Relaxed structures: Fm-3m Pt(111) on P212121 BaSiO3(001)

15 cells of Pt(111) on 4 of BaSiO3(001), with [1-32] along [110]; the film is strained by +3.6% and −2.2% in the plane and −0.8% along its normal. The learned potential PET-MAD placed the film on the substrate, for up to three pairs of terminations. DFT then relaxed up to 6 Å on each side of the interface, with the rest of the substrate held and the rest of the film rigid, and the same atoms of each slab alone.

The interface (Ba24O72Pt90Si24), relaxed in r2SCAN+rVV10:
210
Lattice="4.5694 5.5765 0 -9.1388 11.153 0 0 0 43.2" pbc="T T F"
O -1.097 2.272 6.559
O -5.666 7.848 6.559
O -1.097 7.848 6.559
O -5.666 13.425 6.559
Ba 1.258 3.793 6.85
Ba -3.311 9.37 6.85
Ba 1.258 9.37 6.85
Ba -3.311 14.946 6.85
O -1.102 5.154 7.346
O 3.467 5.154 7.346
O -5.672 10.731 7.346
O -1.102 10.731 7.346
Si -0.798 1.128 7.616
Si -5.368 6.704 7.616
Si -0.798 6.704 7.616
Si -5.368 12.281 7.616
O 0.84 1.173 7.997
O -3.729 6.75 7.997
O 0.84 6.75 7.997
O -3.729 12.326 7.997
O -1.443 7.092 9.126
O 3.126 7.092 9.126
O -6.013 12.668 9.126
O -1.443 12.668 9.126
Si -3.067 7.233 9.444
Si 1.502 7.233 9.444
Si -7.636 12.809 9.444
Si -3.067 12.809 9.444
O 1.205 3.227 9.634
O -3.364 8.803 9.634
O 1.205 8.804 9.634
O -3.364 14.38 9.634
Ba -1.025 4.535 10.3
Ba 3.545 4.535 10.3
Ba -5.594 10.111 10.3
Ba -1.025 10.111 10.3
O -3.41 6.241 10.649
O 1.159 6.241 10.649
O -7.98 11.817 10.649
O -3.41 11.817 10.649
O -1.158 3.43 12.683
O -5.727 9.006 12.683
O -1.158 9.006 12.683
O -5.727 14.583 12.683
Ba 1.054 1.756 13.006
Ba -3.515 7.333 13.006
Ba 1.054 7.333 13.006
Ba -3.515 12.909 13.006
O -1.171 6.024 13.594
O 3.398 6.024 13.594
O -5.74 11.601 13.594
O -1.171 11.601 13.594
Si -1.471 4.471 13.857
Si 3.098 4.471 13.857
Si -6.04 10.048 13.857
Si -1.471 10.048 13.857
O -3.093 4.358 14.226
O 1.476 4.358 14.226
O -7.663 9.934 14.226
O -3.093 9.934 14.226
O -0.809 4.007 15.315
O -5.378 9.584 15.315
O -0.809 9.584 15.315
O -5.378 15.16 15.315
Si 0.814 3.893 15.684
Si -3.756 9.47 15.684
Si 0.814 9.47 15.684
Si -3.756 15.046 15.684
O 1.114 2.341 15.947
O -3.456 7.917 15.947
O 1.114 7.917 15.947
O -3.456 13.494 15.947
Ba -1.231 6.609 16.535
Ba 3.339 6.609 16.535
Ba -5.8 12.185 16.535
Ba -1.231 12.185 16.535
O -3.443 4.935 16.858
O 1.127 4.935 16.858
O -8.012 10.512 16.858
O -3.443 10.512 16.858
O -1.061 7.704 18.875
O -1.05 2.1 18.971
O -5.604 7.67 18.956
O -5.663 13.223 18.955
Ba 1.258 3.757 19.166
Ba -3.33 9.326 19.191
Ba 1.245 9.336 19.169
Ba -3.337 14.878 19.209
O -1.108 5.093 19.678
O 3.487 5.064 19.769
O -5.701 10.622 19.802
O -1.132 10.638 19.755
Si -0.769 6.618 20.01
Si -0.794 1.021 20.121
Si -5.353 6.583 20.102
Si -5.37 12.158 20.112
O 0.843 6.649 20.425
O -3.743 6.558 20.541
O -3.748 12.208 20.489
O 0.805 1.056 20.594
O -1.416 7.075 21.47
O 3.057 7.002 21.584
O -6.024 12.587 21.59
O -1.461 12.595 21.567
O 1.305 3.339 21.859
Si -3.011 7.186 21.899
Si 1.431 7.232 21.877
O 1.203 8.812 21.915
Si -3.087 12.707 21.946
Si -7.619 12.91 21.924
O -3.356 8.738 21.984
O -3.384 14.275 22.083
Ba -1.014 4.4 22.556
Ba -5.575 9.916 22.616
Ba -1.002 9.998 22.6
Ba 3.611 4.486 22.661
O -3.214 6.154 23.126
O 0.943 6.29 23.089
O -3.404 11.582 23.054
O -8.072 12.126 23.251
Pt 0.279 6.582 25.128
Pt -2.547 6.379 25.15
Pt 1.223 1.672 25.278
Pt -3.393 11.194 25.284
Pt 1.229 9.186 25.442
Pt -5.199 13.299 25.45
Pt -0.566 3.916 25.528
Pt 2.126 4.319 25.506
Pt 3.015 6.946 25.484
Pt -4.314 8.533 25.46
Pt -1.565 8.927 25.453
Pt -0.669 11.524 25.519
Pt -2.464 13.728 25.467
Pt -6.114 10.713 25.566
Pt -4.273 15.836 25.575
Pt -1.143 7.098 27.37
Pt -2.126 4.601 27.646
Pt -0.278 2.342 27.71
Pt 0.624 4.992 27.704
Pt 3.34 5.335 27.748
Pt -3.86 6.862 27.682
Pt 1.525 7.582 27.68
Pt -3.024 9.492 27.671
Pt -0.274 9.814 27.68
Pt -4.823 11.664 27.727
Pt -2.102 12.044 27.718
Pt -6.718 13.851 27.662
Pt -5.761 9.053 27.756
Pt -7.609 11.287 27.776
Pt -3.949 14.255 27.775
Pt 0.031 0.786 29.932
Pt -1.787 3.035 29.93
Pt 0.952 3.384 29.911
Pt -3.592 5.233 29.897
Pt -0.888 5.646 29.87
Pt 1.85 6.005 29.92
Pt -5.382 7.449 29.93
Pt -2.633 7.84 29.861
Pt 0.041 8.205 29.862
Pt -4.485 10.055 29.928
Pt -1.75 10.435 29.914
Pt -6.335 12.312 29.926
Pt -3.576 12.661 29.923
Pt -5.459 14.902 29.93
Pt -7.247 9.694 29.954
Pt 1.296 1.804 32.127
Pt -0.532 4.035 32.127
Pt 2.21 4.406 32.127
Pt -2.36 6.265 32.127
Pt 0.382 6.637 32.127
Pt 3.124 7.009 32.127
Pt -4.187 8.496 32.127
Pt -1.446 8.868 32.127
Pt 1.296 9.239 32.127
Pt -6.015 10.726 32.127
Pt -3.273 11.098 32.127
Pt -0.532 11.47 32.127
Pt -5.101 13.329 32.127
Pt -2.36 13.701 32.127
Pt -4.187 15.931 32.127
Pt -0.192 2.447 34.355
Pt -2.02 4.677 34.355
Pt 0.722 5.049 34.355
Pt 3.463 5.421 34.355
Pt -3.848 6.908 34.355
Pt -1.106 7.28 34.355
Pt 1.636 7.652 34.355
Pt -5.676 9.139 34.355
Pt -2.934 9.51 34.355
Pt -0.192 9.882 34.355
Pt -7.503 11.369 34.355
Pt -4.762 11.741 34.355
Pt -2.02 12.113 34.355
Pt -6.589 13.972 34.355
Pt -3.848 14.343 34.355
Pt 0.152 0.859 36.617
Pt -1.676 3.09 36.617
Pt 1.065 3.462 36.617
Pt -3.504 5.321 36.617
Pt -0.762 5.692 36.617
Pt 1.979 6.064 36.617
Pt -5.332 7.551 36.617
Pt -2.59 7.923 36.617
Pt 0.152 8.295 36.617
Pt -7.159 9.782 36.617
Pt -4.418 10.153 36.617
Pt -1.676 10.525 36.617
Pt -6.246 12.384 36.617
Pt -3.504 12.756 36.617
Pt -5.332 14.986 36.617

The strained slab of Fm-3m Pt(111) alone (Pt90), relaxed in r2SCAN+rVV10:
90
Lattice="4.5694 5.5765 0 -9.1388 11.153 0 0 0 25.6" pbc="T T F"
Pt 1.217 1.682 7.26
Pt -0.611 3.912 7.26
Pt 2.131 4.285 7.26
Pt -2.438 6.144 7.261
Pt 0.303 6.516 7.26
Pt 3.045 6.887 7.26
Pt -4.268 8.376 7.26
Pt -1.525 8.746 7.26
Pt 1.216 9.119 7.26
Pt -6.093 10.604 7.259
Pt -3.352 10.977 7.26
Pt -0.61 11.348 7.26
Pt -5.18 13.207 7.26
Pt -2.439 13.579 7.26
Pt -4.266 15.809 7.26
Pt -0.253 2.343 9.506
Pt -2.081 4.574 9.506
Pt 0.66 4.946 9.506
Pt 3.402 5.317 9.505
Pt -3.91 6.805 9.505
Pt -1.167 7.176 9.506
Pt 1.574 7.548 9.505
Pt -5.737 9.035 9.506
Pt -2.995 9.407 9.506
Pt -0.254 9.779 9.506
Pt -7.564 11.265 9.505
Pt -4.823 11.637 9.506
Pt -2.082 12.009 9.506
Pt -6.651 13.868 9.505
Pt -3.909 14.239 9.506
Pt 0.086 0.768 11.709
Pt -1.742 2.998 11.709
Pt 1 3.37 11.709
Pt -3.57 5.229 11.709
Pt -0.828 5.601 11.709
Pt 1.914 5.973 11.709
Pt -5.398 7.459 11.709
Pt -2.656 7.831 11.709
Pt 0.086 8.203 11.709
Pt -7.226 9.69 11.709
Pt -4.484 10.062 11.709
Pt -1.742 10.434 11.709
Pt -6.312 12.293 11.709
Pt -3.57 12.664 11.709
Pt -5.398 14.895 11.709
Pt 1.323 1.794 13.916
Pt -0.505 4.024 13.916
Pt 2.237 4.396 13.916
Pt -2.333 6.255 13.916
Pt 0.409 6.627 13.916
Pt 3.151 6.998 13.916
Pt -4.16 8.485 13.916
Pt -1.419 8.857 13.916
Pt 1.323 9.229 13.916
Pt -5.988 10.716 13.916
Pt -3.246 11.088 13.916
Pt -0.505 11.46 13.916
Pt -5.074 13.318 13.916
Pt -2.333 13.69 13.916
Pt -4.16 15.921 13.916
Pt -0.165 2.436 16.143
Pt -1.993 4.667 16.143
Pt 0.749 5.039 16.143
Pt 3.49 5.41 16.143
Pt -3.821 6.897 16.143
Pt -1.079 7.269 16.143
Pt 1.662 7.641 16.143
Pt -5.649 9.128 16.143
Pt -2.907 9.5 16.143
Pt -0.165 9.872 16.143
Pt -7.476 11.359 16.143
Pt -4.735 11.73 16.143
Pt -1.993 12.102 16.143
Pt -6.562 13.961 16.143
Pt -3.821 14.333 16.143
Pt 0.179 0.849 18.405
Pt -1.649 3.079 18.405
Pt 1.092 3.451 18.405
Pt -3.477 5.31 18.405
Pt -0.735 5.682 18.405
Pt 2.006 6.053 18.405
Pt -5.305 7.541 18.405
Pt -2.563 7.912 18.405
Pt 0.179 8.284 18.405
Pt -7.132 9.771 18.405
Pt -4.391 10.143 18.405
Pt -1.649 10.515 18.405
Pt -6.219 12.374 18.405
Pt -3.477 12.745 18.405
Pt -5.305 14.976 18.405
